Relaxed structures: P-3m1 PtSe2(0001) on P41212 MgAs4(100)

15 cells of PtSe2(0001) on 2 of MgAs4(100), with [11-20] along [010]; the film is strained by −1.9% and −3.5% in the plane and +4.4% along its normal. The learned potential PET-MAD placed the film on the substrate, for up to three pairs of terminations. DFT then relaxed up to 6 Å on each side of the interface, with the rest of the substrate held and the rest of the film rigid, and the same atoms of each slab alone.

The interface (144 As, 36 Mg, 45 Pt and 90 Se atoms), relaxed in r2SCAN+rVV10:
315
Lattice="-10.801 0 0 -5.4005 -15.8457 0 0 0 56" pbc="T T F"
As -7.638 -2.043 7.604
As -2.237 -2.043 7.604
Mg -9.094 -4.253 7.808
Mg -3.693 -4.253 7.808
As -7.94 -6.456 8.324
As -2.539 -6.456 8.324
As -15.847 -15.626 8.847
As -10.447 -15.626 8.847
As -11.386 -3.358 8.808
As -5.986 -3.358 8.808
As -8.383 -0.866 9.61
As -2.982 -0.866 9.61
Mg -9.628 -7.772 9.868
Mg -4.228 -7.772 9.868
As -10.937 -13.681 9.976
As -5.537 -13.681 9.976
As -7.321 -4.952 10.149
As -1.92 -4.952 10.149
As -11.313 -9.889 10.289
As -5.912 -9.889 10.289
As -10.316 -2.037 10.589
As -4.915 -2.037 10.589
As -14.354 -12.554 10.831
As -8.953 -12.554 10.831
As -10.727 -5.83 11.226
As -5.326 -5.83 11.226
As -13.034 -8.683 11.498
As -7.634 -8.683 11.498
Mg -11.877 -15.803 11.58
Mg -6.476 -15.803 11.58
As -10.424 -11.103 12.192
As -5.023 -11.103 12.192
Mg -9.123 -3.95 12.216
Mg -3.722 -3.95 12.216
As -13.396 -13.866 12.634
As -7.996 -13.866 12.634
As -11.736 -7.173 12.942
As -6.336 -7.173 12.942
As -7.536 -1.96 13.087
As -2.136 -1.96 13.087
As -14.039 -9.904 13.33
As -8.639 -9.904 13.33
As -15.256 -15.1 13.567
As -9.855 -15.1 13.567
As -8.224 -5.942 13.744
As -2.824 -5.942 13.744
As -11.162 -3.215 14.152
As -5.761 -3.215 14.152
Mg -12.435 -11.884 14.272
Mg -7.035 -11.884 14.272
Mg -9.735 -7.923 14.84
Mg -4.334 -7.923 14.84
As -8.461 -0.746 14.96
As -3.061 -0.746 14.96
As -10.925 -13.865 15.368
As -5.524 -13.865 15.368
As -7.155 -4.708 15.546
As -1.754 -4.708 15.546
As -11.339 -9.903 15.783
As -5.939 -9.903 15.783
As -10.263 -1.98 16.03
As -4.862 -1.98 16.03
As -14.447 -12.63 16.267
As -9.047 -12.63 16.267
As -10.677 -5.942 16.445
As -5.277 -5.942 16.445
As -13.141 -8.669 16.852
As -7.74 -8.669 16.852
Mg -6.467 0 16.973
Mg -1.066 0 16.973
Mg -9.167 -3.961 17.54
Mg -3.766 -3.961 17.54
As -10.441 -11.138 17.661
As -5.04 -11.138 17.661
As -13.378 -13.865 18.068
As -7.977 -13.865 18.068
As -11.747 -7.177 18.246
As -6.346 -7.177 18.246
As -7.563 -1.981 18.483
As -2.162 -1.981 18.483
As -14.039 -9.904 18.73
As -8.639 -9.904 18.73
As -15.256 -15.1 18.967
As -9.855 -15.1 18.967
As -8.224 -5.942 19.145
As -2.824 -5.942 19.145
As -11.162 -3.215 19.552
As -5.761 -3.215 19.552
Mg -12.435 -11.884 19.673
Mg -7.035 -11.884 19.673
Mg -9.735 -7.923 20.241
Mg -4.334 -7.923 20.241
As -8.461 -0.746 20.361
As -3.061 -0.746 20.361
As -10.925 -13.865 20.769
As -5.524 -13.865 20.769
As -7.155 -4.708 20.946
As -1.754 -4.708 20.946
As -11.339 -9.903 21.183
As -5.939 -9.903 21.183
As -10.263 -1.98 21.43
As -4.862 -1.98 21.43
As -14.447 -12.63 21.667
As -9.047 -12.63 21.667
As -10.677 -5.942 21.845
As -5.277 -5.942 21.845
As -13.141 -8.669 22.253
As -7.74 -8.669 22.253
Mg -6.467 0 22.373
Mg -1.066 0 22.373
Mg -9.167 -3.961 22.941
Mg -3.766 -3.961 22.941
As -10.441 -11.138 23.061
As -5.04 -11.138 23.061
As -13.378 -13.865 23.469
As -7.977 -13.865 23.469
As -11.747 -7.177 23.647
As -6.346 -7.177 23.647
As -7.563 -1.981 23.884
As -2.162 -1.981 23.884
As -14.039 -9.904 24.131
As -8.639 -9.904 24.131
As -15.256 -15.1 24.368
As -9.855 -15.1 24.368
As -8.224 -5.942 24.545
As -2.824 -5.942 24.545
As -11.162 -3.215 24.953
As -5.761 -3.215 24.953
Mg -12.435 -11.884 25.073
Mg -7.035 -11.884 25.073
Mg -9.735 -7.923 25.641
Mg -4.334 -7.923 25.641
As -8.461 -0.746 25.762
As -3.061 -0.746 25.762
As -10.925 -13.865 26.169
As -5.524 -13.865 26.169
As -7.155 -4.708 26.347
As -1.754 -4.708 26.347
As -11.315 -9.9 26.591
As -5.919 -9.909 26.632
As -10.222 -2.025 26.836
As -4.852 -2.001 26.829
As -9.031 -12.603 26.937
As -14.434 -12.637 27.007
As -10.724 -5.984 27.28
As -5.319 -5.983 27.301
As -13.13 -8.739 27.733
Mg -6.448 -0.017 27.693
Mg -1.006 -0.026 27.678
As -7.727 -8.716 27.766
Mg -9.179 -4.09 28.336
Mg -3.791 -4.04 28.301
As -10.315 -11.119 28.426
As -4.928 -11.135 28.475
As -7.967 -13.934 28.622
As -13.427 -13.978 28.735
As -11.707 -7.266 29.103
As -6.304 -7.247 29.145
As -2.235 -1.997 29.179
As -7.676 -2.004 29.297
As -9.956 -14.85 29.624
As -15.431 -14.885 29.749
As -13.981 -9.933 29.671
As -8.612 -9.921 29.682
As -2.901 -6.229 30.047
Mg -12.276 -12.038 30.106
As -8.277 -6.145 30.077
Mg -6.941 -12.055 30.155
As -11.164 -3.202 30.231
As -5.686 -3.114 30.282
As -3.203 -0.588 30.913
As -2.381 -4.255 31.11
As -8.728 -0.656 31.058
As -7.698 -4.17 31.16
As -10.482 -13.415 31.534
As -5.259 -13.502 31.669
As -4.945 -1.748 32.122
Mg -11.941 -15.432 32.166
As -10.47 -1.972 32.184
Mg -6.597 -15.572 32.451
Se -8.385 -9.708 34.648
Se -10.188 -6.527 34.632
Se -2.953 -0.181 34.648
Se -13.767 -12.866 34.698
Se -6.6 -12.85 34.687
Se -10.19 -12.826 34.694
Se -11.988 -9.716 34.655
Se -4.783 -9.712 34.651
Se -6.572 -6.532 34.654
Se -2.999 -6.536 34.661
Se -8.386 -3.352 34.673
Se -4.796 -3.421 34.682
Se -1.175 -3.37 34.665
Se -10.152 -0.16 34.751
Se -6.622 -0.155 34.752
Pt -10.175 -14.936 36.035
Pt -4.786 -11.789 36.044
Pt -10.186 -8.626 36.003
Pt -6.584 -8.637 36.012
Pt -2.986 -8.641 36.018
Pt -11.987 -5.475 36.018
Pt -8.383 -5.47 36.012
Pt -6.586 -2.311 36.048
Pt -2.982 -2.305 36.008
Pt -13.783 -14.932 36.125
Pt -6.585 -14.95 36.076
Pt -11.982 -11.782 36.076
Pt -8.386 -11.778 36.061
Pt -4.787 -5.496 36.069
Pt -10.184 -2.297 36.053
Se -11.939 -13.878 37.423
Se -8.395 -13.884 37.397
Se -4.801 -13.865 37.437
Se -13.801 -10.714 37.401
Se -10.181 -10.688 37.406
Se -6.573 -10.711 37.391
Se -11.986 -7.573 37.361
Se -8.386 -7.569 37.356
Se -4.785 -7.622 37.404
Se -10.185 -4.416 37.37
Se -6.591 -4.403 37.376
Se -2.982 -4.391 37.368
Se -8.385 -1.239 37.426
Se -4.766 -1.221 37.382
Se -1.2 -1.235 37.392
Se -13.784 -12.803 40.311
Se -10.184 -12.803 40.311
Se -6.583 -12.803 40.311
Se -11.984 -9.634 40.311
Se -8.383 -9.634 40.311
Se -4.783 -9.634 40.311
Se -10.184 -6.465 40.311
Se -6.583 -6.465 40.311
Se -2.983 -6.465 40.311
Se -8.383 -3.296 40.311
Se -4.783 -3.296 40.311
Se -1.183 -3.296 40.311
Se -10.184 -0.127 40.311
Se -6.583 -0.127 40.311
Se -2.983 -0.127 40.311
Pt -13.785 -14.906 41.677
Pt -10.184 -14.906 41.677
Pt -6.584 -14.906 41.677
Pt -11.985 -11.737 41.677
Pt -8.384 -11.737 41.677
Pt -4.784 -11.737 41.677
Pt -10.184 -8.568 41.677
Pt -6.584 -8.568 41.677
Pt -2.984 -8.568 41.677
Pt -11.985 -5.399 41.677
Pt -8.384 -5.399 41.677
Pt -4.784 -5.399 41.677
Pt -10.184 -2.229 41.677
Pt -6.584 -2.229 41.677
Pt -2.984 -2.229 41.677
Se -11.984 -13.839 43.042
Se -8.384 -13.839 43.042
Se -4.783 -13.839 43.042
Se -13.784 -10.67 43.042
Se -10.184 -10.67 43.042
Se -6.583 -10.67 43.042
Se -11.984 -7.501 43.042
Se -8.384 -7.501 43.042
Se -4.783 -7.501 43.042
Se -10.184 -4.332 43.042
Se -6.583 -4.332 43.042
Se -2.983 -4.332 43.042
Se -8.384 -1.163 43.042
Se -4.783 -1.163 43.042
Se -1.183 -1.163 43.042
Se -13.781 -12.745 45.833
Se -10.181 -12.745 45.833
Se -6.581 -12.745 45.833
Se -11.981 -9.576 45.833
Se -8.381 -9.576 45.833
Se -4.78 -9.576 45.833
Se -10.181 -6.407 45.833
Se -6.58 -6.407 45.833
Se -2.98 -6.407 45.833
Se -8.381 -3.237 45.833
Se -4.78 -3.237 45.833
Se -1.18 -3.237 45.833
Se -10.181 -0.068 45.833
Se -6.58 -0.068 45.833
Se -2.98 -0.068 45.833
Pt -13.781 -14.845 47.179
Pt -10.181 -14.845 47.179
Pt -6.581 -14.845 47.179
Pt -11.981 -11.676 47.179
Pt -8.381 -11.676 47.179
Pt -4.781 -11.676 47.179
Pt -10.181 -8.507 47.179
Pt -6.581 -8.507 47.179
Pt -2.98 -8.507 47.179
Pt -11.981 -5.337 47.179
Pt -8.381 -5.337 47.179
Pt -4.78 -5.337 47.179
Pt -10.181 -2.168 47.179
Pt -6.581 -2.168 47.179
Pt -2.98 -2.168 47.179
Se -11.98 -13.777 48.548
Se -8.38 -13.777 48.548
Se -4.78 -13.777 48.548
Se -13.78 -10.607 48.548
Se -10.18 -10.607 48.548
Se -6.58 -10.607 48.548
Se -11.98 -7.438 48.548
Se -8.38 -7.438 48.548
Se -4.78 -7.438 48.548
Se -10.18 -4.269 48.548
Se -6.58 -4.269 48.548
Se -2.979 -4.269 48.548
Se -8.38 -1.1 48.548
Se -4.78 -1.1 48.548
Se -1.179 -1.1 48.548

The strained slab of P-3m1 PtSe2(0001) alone (45 Pt and 90 Se atoms), relaxed in r2SCAN+rVV10:
135
Lattice="-10.801 0 0 -5.4005 -15.8457 0 0 0 26.88" pbc="T T F"
Se -13.784 -12.877 6.535
Se -10.184 -12.877 6.535
Se -6.584 -12.877 6.535
Se -11.984 -9.708 6.535
Se -8.384 -9.708 6.535
Se -4.783 -9.708 6.535
Se -10.184 -6.539 6.535
Se -6.584 -6.539 6.535
Se -2.983 -6.539 6.535
Se -8.384 -3.37 6.535
Se -4.783 -3.37 6.535
Se -1.183 -3.37 6.535
Se -10.184 -0.201 6.535
Se -6.583 -0.201 6.535
Se -2.983 -0.201 6.535
Pt -13.784 -14.978 7.897
Pt -10.184 -14.978 7.897
Pt -6.584 -14.978 7.897
Pt -11.984 -11.809 7.897
Pt -8.384 -11.809 7.897
Pt -4.783 -11.809 7.897
Pt -10.184 -8.64 7.897
Pt -6.583 -8.64 7.897
Pt -2.983 -8.64 7.897
Pt -11.984 -5.471 7.897
Pt -8.384 -5.471 7.897
Pt -4.783 -5.471 7.897
Pt -10.184 -2.302 7.897
Pt -6.584 -2.302 7.897
Pt -2.983 -2.302 7.897
Se -11.984 -13.909 9.242
Se -8.384 -13.909 9.242
Se -4.783 -13.909 9.242
Se -13.784 -10.74 9.242
Se -10.184 -10.74 9.242
Se -6.583 -10.74 9.242
Se -11.984 -7.571 9.242
Se -8.383 -7.571 9.242
Se -4.783 -7.571 9.242
Se -10.184 -4.402 9.242
Se -6.584 -4.402 9.242
Se -2.983 -4.402 9.242
Se -8.383 -1.233 9.242
Se -4.783 -1.233 9.242
Se -1.183 -1.233 9.242
Se -13.786 -12.812 12.076
Se -10.185 -12.812 12.076
Se -6.585 -12.812 12.076
Se -11.986 -9.643 12.076
Se -8.385 -9.643 12.076
Se -4.785 -9.643 12.076
Se -10.185 -6.474 12.076
Se -6.585 -6.474 12.076
Se -2.985 -6.474 12.076
Se -8.385 -3.305 12.076
Se -4.785 -3.305 12.076
Se -1.185 -3.305 12.076
Se -10.185 -0.136 12.076
Se -6.585 -0.136 12.076
Se -2.985 -0.136 12.076
Pt -13.787 -14.915 13.442
Pt -10.186 -14.915 13.442
Pt -6.586 -14.915 13.442
Pt -11.986 -11.746 13.442
Pt -8.386 -11.746 13.442
Pt -4.786 -11.746 13.442
Pt -10.186 -8.577 13.442
Pt -6.586 -8.577 13.442
Pt -2.986 -8.577 13.442
Pt -11.986 -5.408 13.442
Pt -8.386 -5.408 13.442
Pt -4.786 -5.408 13.442
Pt -10.186 -2.239 13.442
Pt -6.586 -2.239 13.442
Pt -2.986 -2.239 13.442
Se -11.986 -13.848 14.807
Se -8.385 -13.848 14.807
Se -4.785 -13.848 14.807
Se -13.786 -10.679 14.807
Se -10.185 -10.679 14.807
Se -6.585 -10.679 14.807
Se -11.986 -7.51 14.807
Se -8.385 -7.51 14.807
Se -4.785 -7.51 14.807
Se -10.185 -4.341 14.807
Se -6.585 -4.341 14.807
Se -2.985 -4.341 14.807
Se -8.385 -1.172 14.807
Se -4.785 -1.172 14.807
Se -1.185 -1.172 14.807
Se -13.783 -12.754 17.598
Se -10.183 -12.754 17.598
Se -6.582 -12.754 17.598
Se -11.983 -9.585 17.598
Se -8.382 -9.585 17.598
Se -4.782 -9.585 17.598
Se -10.183 -6.416 17.598
Se -6.582 -6.416 17.598
Se -2.982 -6.416 17.598
Se -8.382 -3.247 17.598
Se -4.782 -3.247 17.598
Se -1.182 -3.247 17.598
Se -10.183 -0.077 17.598
Se -6.582 -0.077 17.598
Se -2.982 -0.077 17.598
Pt -13.783 -14.854 18.944
Pt -10.183 -14.854 18.944
Pt -6.582 -14.854 18.944
Pt -11.983 -11.685 18.944
Pt -8.383 -11.685 18.944
Pt -4.782 -11.685 18.944
Pt -10.183 -8.516 18.944
Pt -6.582 -8.516 18.944
Pt -2.982 -8.516 18.944
Pt -11.983 -5.346 18.944
Pt -8.383 -5.346 18.944
Pt -4.782 -5.346 18.944
Pt -10.183 -2.177 18.944
Pt -6.582 -2.177 18.944
Pt -2.982 -2.177 18.944
Se -11.982 -13.786 20.313
Se -8.382 -13.786 20.313
Se -4.781 -13.786 20.313
Se -13.782 -10.617 20.313
Se -10.182 -10.617 20.313
Se -6.582 -10.617 20.313
Se -11.982 -7.447 20.313
Se -8.382 -7.447 20.313
Se -4.781 -7.447 20.313
Se -10.182 -4.278 20.313
Se -6.581 -4.278 20.313
Se -2.981 -4.278 20.313
Se -8.382 -1.109 20.313
Se -4.781 -1.109 20.313
Se -1.181 -1.109 20.313

The interface (144 As, 36 Mg, 45 Pt and 90 Se atoms), relaxed in r2SCAN+rVV10:
315
Lattice="-10.801 0 0 -5.4005 -15.8457 0 0 0 56" pbc="T T F"
As -13.469 -13.335 7.098
As -8.069 -13.335 7.098
Mg -11.98 -15.441 7.177
Mg -6.579 -15.441 7.177
As -7.58 -1.991 7.586
As -2.18 -1.991 7.586
As -14.997 -14.845 8.136
As -9.597 -14.845 8.136
As -11.202 -3.263 8.666
As -5.802 -3.263 8.666
Mg -12.536 -12.036 9.201
Mg -7.136 -12.036 9.201
As -8.399 -0.723 9.49
As -2.998 -0.723 9.49
As -10.861 -13.893 9.976
As -5.461 -13.893 9.976
As -7.161 -4.624 10.152
As -1.76 -4.624 10.152
As -11.331 -9.862 10.267
As -5.93 -9.862 10.267
As -10.203 -1.982 10.489
As -4.802 -1.982 10.489
As -14.494 -12.624 10.936
As -9.093 -12.624 10.936
As -10.765 -5.875 10.933
As -5.365 -5.875 10.933
As -13.175 -8.65 11.313
As -7.775 -8.65 11.313
Mg -6.434 -0.062 11.464
Mg -1.033 -0.062 11.464
Mg -9.114 -3.938 12.013
Mg -3.714 -3.938 12.013
As -10.506 -11.085 12.193
As -5.106 -11.085 12.193
As -13.354 -13.896 12.633
As -7.954 -13.896 12.633
As -11.749 -7.168 12.72
As -6.348 -7.168 12.72
As -7.545 -1.983 12.995
As -2.144 -1.983 12.995
As -14.039 -9.904 13.227
As -8.639 -9.904 13.227
As -15.256 -15.1 13.464
As -9.855 -15.1 13.464
As -8.224 -5.942 13.641
As -2.824 -5.942 13.641
As -11.162 -3.215 14.049
As -5.761 -3.215 14.049
Mg -12.435 -11.884 14.169
Mg -7.035 -11.884 14.169
Mg -9.735 -7.923 14.737
Mg -4.334 -7.923 14.737
As -8.461 -0.746 14.857
As -3.061 -0.746 14.857
As -10.925 -13.865 15.265
As -5.524 -13.865 15.265
As -7.155 -4.708 15.443
As -1.754 -4.708 15.443
As -11.339 -9.903 15.68
As -5.939 -9.903 15.68
As -10.263 -1.98 15.927
As -4.862 -1.98 15.927
As -14.447 -12.63 16.164
As -9.047 -12.63 16.164
As -10.677 -5.942 16.341
As -5.277 -5.942 16.341
As -13.141 -8.669 16.749
As -7.74 -8.669 16.749
Mg -6.467 0 16.869
Mg -1.066 0 16.869
Mg -9.167 -3.961 17.437
Mg -3.766 -3.961 17.437
As -10.441 -11.138 17.558
As -5.04 -11.138 17.558
As -13.378 -13.865 17.965
As -7.977 -13.865 17.965
As -11.747 -7.177 18.143
As -6.346 -7.177 18.143
As -7.563 -1.981 18.38
As -2.162 -1.981 18.38
As -14.039 -9.904 18.627
As -8.639 -9.904 18.627
As -15.256 -15.1 18.864
As -9.855 -15.1 18.864
As -8.224 -5.942 19.042
As -2.824 -5.942 19.042
As -11.162 -3.215 19.449
As -5.761 -3.215 19.449
Mg -12.435 -11.884 19.57
Mg -7.035 -11.884 19.57
Mg -9.735 -7.923 20.138
Mg -4.334 -7.923 20.138
As -8.461 -0.746 20.258
As -3.061 -0.746 20.258
As -10.925 -13.865 20.666
As -5.524 -13.865 20.666
As -7.155 -4.708 20.843
As -1.754 -4.708 20.843
As -11.339 -9.903 21.08
As -5.939 -9.903 21.08
As -10.263 -1.98 21.327
As -4.862 -1.98 21.327
As -14.447 -12.63 21.564
As -9.047 -12.63 21.564
As -10.677 -5.942 21.742
As -5.277 -5.942 21.742
As -13.141 -8.669 22.15
As -7.74 -8.669 22.15
Mg -6.467 0 22.27
Mg -1.066 0 22.27
Mg -9.167 -3.961 22.838
Mg -3.766 -3.961 22.838
As -10.441 -11.138 22.958
As -5.04 -11.138 22.958
As -13.378 -13.865 23.366
As -7.977 -13.865 23.366
As -11.747 -7.177 23.543
As -6.346 -7.177 23.543
As -7.563 -1.981 23.78
As -2.162 -1.981 23.78
As -14.039 -9.904 24.028
As -8.639 -9.904 24.028
As -15.256 -15.1 24.265
As -9.855 -15.1 24.265
As -8.224 -5.942 24.442
As -2.824 -5.942 24.442
As -11.162 -3.215 24.85
As -5.761 -3.215 24.85
Mg -12.435 -11.884 24.97
Mg -7.035 -11.884 24.97
Mg -9.735 -7.923 25.538
Mg -4.334 -7.923 25.538
As -8.461 -0.746 25.658
As -3.061 -0.746 25.658
As -10.925 -13.865 26.066
As -5.524 -13.865 26.066
As -7.155 -4.708 26.244
As -1.754 -4.708 26.244
As -11.338 -9.925 26.517
As -5.933 -9.926 26.519
As -10.236 -1.989 26.724
As -4.843 -1.988 26.718
As -14.466 -12.586 26.973
As -9.062 -12.593 26.974
As -10.655 -5.925 27.09
As -5.256 -5.928 27.089
As -13.209 -8.757 27.554
As -7.782 -8.74 27.569
Mg -1.06 -0.03 27.645
Mg -6.446 -0.036 27.654
Mg -9.106 -3.93 28.237
Mg -3.742 -3.928 28.222
As -10.458 -11.168 28.425
As -5.061 -11.168 28.435
As -11.789 -7.2 28.79
As -6.346 -7.2 28.825
As -13.398 -13.733 28.873
As -8.012 -13.71 28.902
As -7.469 -1.978 29.215
As -2.134 -1.959 29.165
As -9.607 -15.282 29.367
As -15.053 -15.239 29.373
As -13.976 -10.007 29.503
As -8.552 -10.033 29.489
As -2.774 -5.926 29.734
As -8.129 -5.922 29.796
As -11.088 -3.21 30.164
As -5.639 -3.224 30.245
Mg -9.791 -7.885 30.459
Mg -4.382 -7.837 30.598
As -8.405 -0.662 31.059
As -2.961 -0.683 31.079
As -12.34 -4.871 31.509
As -6.872 -4.892 31.595
As -10.333 -1.862 32.014
As -4.841 -1.899 32.104
As -10.617 -6.281 32.393
Mg -9.159 -4.114 32.647
As -5.244 -6.336 32.658
Mg -3.718 -4.172 32.943
Se -14.608 -13.472 35.181
Se -10.996 -13.468 35.178
Se -7.396 -13.471 35.188
Se -12.8 -10.295 35.215
Se -9.204 -10.295 35.208
Se -5.598 -10.308 35.179
Se -11.02 -7.163 35.235
Se -7.406 -7.154 35.166
Se -3.77 -7.165 35.201
Se -5.595 -3.949 35.189
Se -2.017 -3.945 35.182
Se -10.997 -0.773 35.211
Se -7.403 -0.799 35.178
Se -3.796 -0.776 35.189
Se -9.188 -3.96 35.263
Pt -12.801 -14.535 36.541
Pt -5.597 -8.216 36.541
Pt -9.199 -14.528 36.556
Pt -5.601 -14.53 36.569
Pt -14.606 -11.376 36.555
Pt -10.999 -11.376 36.563
Pt -7.398 -11.37 36.553
Pt -12.81 -8.226 36.623
Pt -9.193 -8.218 36.597
Pt -7.386 -5.058 36.558
Pt -11.006 -5.049 36.566
Pt -3.798 -5.043 36.557
Pt -5.596 -1.852 36.552
Pt -9.195 -1.844 36.573
Pt -2.006 -1.847 36.557
Se -14.593 -15.6 37.904
Se -11.004 -15.588 37.905
Se -7.404 -15.608 37.907
Se -12.804 -12.447 37.898
Se -9.194 -12.434 37.907
Se -5.603 -12.429 37.912
Se -7.374 -9.283 37.918
Se -3.843 -9.301 37.937
Se -12.801 -6.103 37.917
Se -9.199 -6.111 37.904
Se -5.591 -6.121 37.895
Se -11.008 -2.924 37.922
Se -7.381 -2.936 37.91
Se -3.807 -2.93 37.903
Se -10.996 -9.31 37.97
Se -14.598 -13.55 40.844
Se -10.998 -13.55 40.844
Se -7.397 -13.55 40.844
Se -12.798 -10.38 40.844
Se -9.197 -10.38 40.844
Se -5.597 -10.38 40.844
Se -10.998 -7.211 40.844
Se -7.397 -7.211 40.844
Se -3.797 -7.211 40.844
Se -9.197 -4.042 40.844
Se -5.597 -4.042 40.844
Se -1.997 -4.042 40.844
Se -10.998 -0.873 40.844
Se -7.397 -0.873 40.844
Se -3.797 -0.873 40.844
Pt -12.799 -14.616 42.21
Pt -9.198 -14.616 42.21
Pt -5.598 -14.616 42.21
Pt -14.599 -11.447 42.21
Pt -10.998 -11.447 42.21
Pt -7.398 -11.447 42.21
Pt -12.799 -8.278 42.21
Pt -9.198 -8.278 42.21
Pt -5.598 -8.278 42.21
Pt -10.998 -5.109 42.21
Pt -7.398 -5.109 42.21
Pt -3.798 -5.109 42.21
Pt -9.198 -1.939 42.21
Pt -5.598 -1.939 42.21
Pt -1.998 -1.939 42.21
Se -14.598 -15.683 43.575
Se -10.998 -15.683 43.575
Se -7.397 -15.683 43.575
Se -12.798 -12.514 43.575
Se -9.197 -12.514 43.575
Se -5.597 -12.514 43.575
Se -10.998 -9.345 43.575
Se -7.397 -9.345 43.575
Se -3.797 -9.345 43.575
Se -12.798 -6.176 43.575
Se -9.197 -6.176 43.575
Se -5.597 -6.176 43.575
Se -10.998 -3.006 43.575
Se -7.397 -3.006 43.575
Se -3.797 -3.006 43.575
Se -14.595 -13.608 46.365
Se -10.995 -13.608 46.365
Se -7.395 -13.608 46.365
Se -12.795 -10.439 46.365
Se -9.195 -10.439 46.365
Se -5.594 -10.439 46.365
Se -10.995 -7.27 46.365
Se -7.394 -7.27 46.365
Se -3.794 -7.27 46.365
Se -9.195 -4.101 46.365
Se -5.594 -4.101 46.365
Se -1.994 -4.101 46.365
Se -10.995 -0.932 46.365
Se -7.394 -0.932 46.365
Se -3.794 -0.932 46.365
Pt -12.795 -14.677 47.712
Pt -9.195 -14.677 47.712
Pt -5.595 -14.677 47.712
Pt -14.595 -11.508 47.712
Pt -10.995 -11.508 47.712
Pt -7.395 -11.508 47.712
Pt -12.795 -8.339 47.712
Pt -9.195 -8.339 47.712
Pt -5.595 -8.339 47.712
Pt -10.995 -5.17 47.712
Pt -7.395 -5.17 47.712
Pt -3.794 -5.17 47.712
Pt -9.195 -2.001 47.712
Pt -5.594 -2.001 47.712
Pt -1.994 -2.001 47.712
Se -14.595 -15.745 49.081
Se -10.994 -15.745 49.081
Se -7.394 -15.745 49.081
Se -12.794 -12.576 49.081
Se -9.194 -12.576 49.081
Se -5.594 -12.576 49.081
Se -10.994 -9.407 49.081
Se -7.394 -9.407 49.081
Se -3.794 -9.407 49.081
Se -12.794 -6.238 49.081
Se -9.194 -6.238 49.081
Se -5.594 -6.238 49.081
Se -10.994 -3.069 49.081
Se -7.394 -3.069 49.081
Se -3.793 -3.069 49.081
